Relaxed surfaces of ISnSe2Sb (P321)

Miller indices refer to the conventional cell with roughly a = 11.0 Å, c = 21.1 Å. A slab's termination, or an adsorbate's site, needn't be the most stable one. Unless it was free, the lattice is the bulk crystal's, which may come from another functional.

A (0001) slab (14 I, 14 Sb, 28 Se and 14 Sn atoms), relaxed in r2SCAN+rVV10:
70
Lattice="10.9928 0 0 -5.4964 9.5201 0 0 0 32.1645" pbc="T T F"
Se 6.276 0.905 7.157
Se -0.784 2.266 7.157
Se 3.142 3.632 7.157
Se 7.071 4.983 7.157
Se 0 6.347 7.159
Se 3.926 7.708 7.157
Se -3.142 9.066 7.157
Sb 8.63 0.447 8.604
Sb 1.568 1.823 8.604
Sb 5.496 3.173 8.605
Sb -1.565 4.53 8.605
Sb 2.356 5.899 8.605
Sb 6.291 7.25 8.604
Sb -0.79 8.611 8.605
Se 0 0 10.481
Se 3.921 1.367 10.479
Se 7.849 2.712 10.479
Se 0.797 4.086 10.473
Se 4.72 5.441 10.479
Se -2.356 6.787 10.473
Se 1.559 8.167 10.473
Sn 6.273 0.911 12.208
Sn -0.78 2.274 12.185
Sn 3.149 3.632 12.208
Sn 7.067 4.977 12.208
Sn 0 6.347 12.23
Sn 3.917 7.708 12.185
Sn -3.137 9.058 12.185
I 8.645 0.483 14.227
I 1.592 1.792 14.227
I 6.253 7.245 14.227
I 5.496 3.173 14.282
I -1.554 4.539 14.275
I 2.343 5.905 14.275
I -0.789 8.597 14.275
I 4.708 0.923 17.889
I 0.756 2.275 17.938
I 7.839 3.615 17.889
I 3.942 4.981 17.889
I 0 6.347 17.882
I -3.904 7.728 17.938
I 3.148 9.038 17.938
Sn 5.496 3.173 19.935
Sn 2.359 0.462 19.979
Sn 9.413 1.812 19.979
Sn 1.571 4.543 19.956
Sn -2.348 5.888 19.956
Sn 4.717 7.246 19.979
Sn 0.777 8.609 19.956
Se 0 0 21.684
Se 7.056 1.353 21.691
Se 3.14 2.733 21.691
Se -0.777 4.079 21.685
Se 6.293 5.434 21.691
Se 2.352 6.808 21.685
Se -1.576 8.153 21.685
Sb 4.706 0.909 23.559
Sb 0.795 2.27 23.56
Sb 7.852 3.621 23.559
Sb 3.931 4.99 23.559
Sb 0 6.347 23.559
Sb -3.928 7.697 23.56
Sb 3.133 9.073 23.56
Se 2.354 0.454 25.007
Se 9.423 1.812 25.007
Se 5.496 3.173 25.006
Se 1.575 4.537 25.007
Se -2.355 5.888 25.007
Se 4.712 7.254 25.007
Se 0.78 8.615 25.007

A (0001) slab (14 I, 14 Sb, 28 Se and 14 Sn atoms), relaxed in r2SCAN+rVV10:
70
Lattice="10.9928 0 0 -5.4964 9.5201 0 0 0 31.7643" pbc="T T F"
I 4.721 0.91 7.149
I 0.776 2.268 7.13
I 7.844 3.633 7.149
I 3.924 4.977 7.149
I -3.92 7.714 7.13
I 3.144 9.058 7.13
I 0 6.347 7.164
Sn 2.353 0.45 9.189
Sn 9.426 1.812 9.189
Sn 5.496 3.173 9.169
Sn 1.557 4.53 9.212
Sn -2.352 5.907 9.212
Sn 4.71 7.257 9.189
Sn 0.795 8.603 9.212
Se 0 0 10.923
Se 7.074 1.363 10.945
Se 3.14 2.712 10.945
Se -0.806 4.081 10.902
Se 6.275 5.445 10.945
Se 2.366 6.782 10.902
Se -1.56 8.178 10.902
Sb 4.703 0.918 12.797
Sb 0.801 2.274 12.776
Sb 7.847 3.614 12.797
Sb 3.94 4.989 12.797
Sb 0 6.347 12.825
Sb -3.927 7.689 12.776
Sb 3.126 9.076 12.776
Se 2.344 0.504 14.219
Se 9.384 1.778 14.219
Se 4.761 7.238 14.219
Se 5.496 3.173 14.265
Se 1.547 4.545 14.263
Se -2.333 5.908 14.263
Se 0.786 8.587 14.263
Se 6.283 0.933 17.501
Se -0.735 2.282 17.545
Se 3.163 3.613 17.501
Se 7.044 4.975 17.501
Se 0 6.347 17.5
Se 3.888 7.742 17.545
Se -3.153 9.016 17.545
Sb 5.496 3.173 18.939
Sb 8.623 0.444 18.989
Sb 1.569 1.831 18.989
Sb -1.557 4.531 18.967
Sb 2.35 5.906 18.967
Sb 6.297 7.246 18.989
Sb -0.794 8.602 18.967
Se 0 0 20.841
Se 0.779 4.075 20.82
Se -2.357 6.808 20.82
Se 1.578 8.157 20.82
Se 3.937 1.342 20.862
Se 7.862 2.738 20.862
Se 4.69 5.44 20.862
Sn 6.291 0.917 22.553
Sn -0.786 2.263 22.575
Sn 3.145 3.613 22.553
Sn 7.053 4.99 22.553
Sn 0 6.347 22.596
Sn 3.93 7.708 22.575
Sn -3.144 9.07 22.575
I 8.641 0.463 24.634
I 1.577 1.806 24.634
I 5.496 3.173 24.6
I -1.572 4.543 24.615
I 2.348 5.887 24.615
I 6.272 7.252 24.634
I -0.776 8.61 24.615
